Relaxed point defects in Ta3AlC (Cmcm)

Each is one defect in a periodic cell, named by the atoms that it adds and removes. Nearby atoms may have rearranged, and its site needn't be the most stable one. Unless it was free, the lattice is the bulk crystal's, which may come from another functional.

As in place of one Ta atom (Al12AsC12Ta35), relaxed in r2SCAN:
60
Lattice="-9.4965 0 0 0 -10.9706 0 4.7483 5.4853 8.5082" pbc="T T T"
C -6.339 -10.944 0.012
C -3.149 -10.944 0.013
C -4.744 -5.508 0.03
Ta 0.004 -6.898 0.324
Ta -6.353 -6.968 0.422
Ta -3.135 -6.968 0.421
Ta -7.924 -1.454 0.355
Ta -1.564 -1.453 0.356
Ta -4.744 -1.415 0.386
Al -8.085 -8.329 2.126
Al -4.745 -8.309 2.126
Al -1.404 -8.329 2.126
Ta -7.91 -5.001 2.128
Ta -4.744 -5.023 2.127
Ta -1.579 -5.002 2.128
Al -6.319 -2.802 2.125
Al -3.168 -2.802 2.125
Al 0.003 -2.845 2.128
Ta -6.383 0.543 2.127
Ta -3.106 0.543 2.127
As 0.009 0.261 2.2
Ta -6.354 -6.971 3.832
Ta -3.135 -6.971 3.832
Ta 0.004 -6.894 3.93
Ta -1.575 -1.467 3.906
Ta 1.584 -1.468 3.906
Ta -4.744 -1.415 3.865
C -4.744 -5.51 4.221
C -6.339 0.026 4.242
C -3.15 0.026 4.242
C -1.589 -5.468 4.258
C 1.597 -5.467 4.258
C 0.004 -0.005 4.355
Ta -6.318 -4.027 4.627
Ta -3.171 -4.027 4.627
Ta -4.744 1.485 4.644
Ta 0.004 -4.003 4.651
Ta -1.552 1.454 4.679
Ta 1.561 1.454 4.678
Ta -4.744 -6.031 6.295
Ta -1.588 -5.935 6.39
Ta 1.596 -5.934 6.39
Al -1.615 -2.678 6.392
Al 1.623 -2.678 6.392
Al -4.744 -2.634 6.354
Ta -3.154 -0.446 6.373
Ta 3.162 -0.447 6.373
Al -3.128 2.808 6.376
Al 3.136 2.808 6.376
Al 0.005 2.85 6.407
Ta 0.004 -0.545 6.459
Ta -3.194 -4.036 8.082
Ta 0.004 -4.003 8.117
Ta 3.203 -4.035 8.082
Ta -4.744 1.483 8.118
Ta -1.569 1.459 8.135
Ta 1.578 1.459 8.136
C -4.744 -5.483 8.407
C -3.152 0.018 8.506
C 3.16 0.018 8.506

As in place of one Al atom (Al11AsC12Ta36), relaxed in r2SCAN:
60
Lattice="-9.4965 0 0 0 -10.9706 0 4.7483 5.4853 8.5082" pbc="T T T"
C -7.913 -5.484 0.006
C -1.584 -5.484 0.006
C 0 -0.009 0.033
Ta -4.748 -1.437 0.323
Ta -6.33 -6.952 0.352
Ta -3.166 -6.952 0.352
Ta 0 -6.945 0.404
Ta -7.911 -1.467 0.445
Ta -1.586 -1.467 0.445
Al -7.873 -8.281 2.127
Al -4.748 -8.286 2.127
Al -1.624 -8.281 2.127
Ta -4.748 -5.113 2.127
Ta -7.885 -4.978 2.127
Ta -1.611 -4.978 2.127
As 0 -2.867 2.127
Al -6.209 -2.827 2.127
Al -3.288 -2.827 2.127
Ta -6.323 0.473 2.127
Ta -3.174 0.473 2.127
Ta 0 0.582 2.127
Ta 0 -6.945 3.85
Ta -1.586 -1.467 3.809
Ta 1.586 -1.467 3.809
Ta -6.33 -6.952 3.902
Ta -3.166 -6.952 3.902
Ta -4.748 -1.437 3.931
C -1.584 -5.484 4.248
C 1.584 -5.484 4.248
C 0 -0.009 4.221
C -4.748 -5.49 4.28
C -6.339 0.005 4.256
C -3.158 0.005 4.256
Ta -6.32 -4.027 4.622
Ta -3.177 -4.027 4.622
Ta 0 -4.031 4.628
Ta -4.748 1.468 4.647
Ta -1.586 1.458 4.632
Ta 1.586 1.458 4.632
Ta -4.748 -5.972 6.407
Ta -1.584 -5.957 6.375
Ta 1.584 -5.957 6.375
Al -4.748 -2.671 6.393
Al -1.591 -2.673 6.356
Al 1.591 -2.673 6.356
Ta -3.164 -0.472 6.387
Ta 0 -0.487 6.355
Ta 3.164 -0.472 6.387
Al -3.157 2.813 6.407
Al 0 2.814 6.369
Al 3.157 2.813 6.407
Ta -3.163 -4.028 8.13
Ta 0 -4.017 8.115
Ta 3.163 -4.028 8.13
Ta -4.748 1.454 8.134
Ta -1.572 1.459 8.14
Ta 1.572 1.459 8.14
C -1.59 -5.48 8.506
C 1.59 -5.48 8.506
C 0 -0.005 8.483

As in place of one C atom (Al12AsC11Ta36), relaxed in r2SCAN:
60
Lattice="-9.4965 0 0 0 -10.9706 0 4.7483 5.4853 8.5082" pbc="T T T"
C -7.909 -5.485 0
C -4.748 -5.485 0
C -1.588 -5.485 0
C -6.312 0 0
C -3.185 0 0
As 0 0 0
Ta -6.324 -6.938 0.36
Ta -3.172 -6.938 0.36
Ta 0 -6.928 0.39
Ta -7.756 -1.596 0.428
Ta -1.74 -1.596 0.428
Ta -4.748 -1.464 0.381
Al -7.883 -8.27 2.117
Al -4.748 -8.286 2.12
Al -1.614 -8.27 2.117
Ta -4.748 -5.06 2.118
Ta -7.907 -4.989 2.121
Ta -1.59 -4.989 2.121
Al 0 -2.816 2.122
Ta -6.319 0.488 2.137
Ta -3.178 0.488 2.137
Al -6.256 -2.851 2.184
Al -3.24 -2.851 2.184
Ta 0 0.603 2.316
Ta -6.345 -6.96 3.868
Ta -3.151 -6.96 3.868
Ta 0 -6.968 3.856
Ta -1.59 -1.462 3.854
Ta 1.59 -1.462 3.854
Ta -4.748 -1.438 3.918
C -4.748 -5.471 4.192
C -1.581 -5.497 4.245
C 1.581 -5.497 4.245
C -6.33 0.012 4.263
C -3.167 0.012 4.263
C 0 -0.014 4.316
Ta 0 -4.047 4.59
Ta -1.597 1.475 4.641
Ta 1.597 1.475 4.641
Ta -6.338 -4.024 4.654
Ta -3.158 -4.024 4.654
Ta -4.748 1.483 4.652
Ta -4.748 -6.089 6.192
Al -1.508 -2.634 6.324
Al 1.508 -2.634 6.324
Ta -1.571 -5.973 6.371
Ta 1.571 -5.973 6.371
Al -4.748 -2.67 6.387
Ta -3.159 -0.496 6.388
Ta 3.159 -0.496 6.388
Ta 0 -0.425 6.39
Al -3.135 2.785 6.391
Al 0 2.801 6.389
Al 3.135 2.785 6.391
Ta 0 -4.021 8.127
Ta -3.008 -3.889 8.08
Ta 3.008 -3.889 8.08
Ta -4.748 1.443 8.118
Ta -1.576 1.453 8.149
Ta 1.576 1.453 8.149
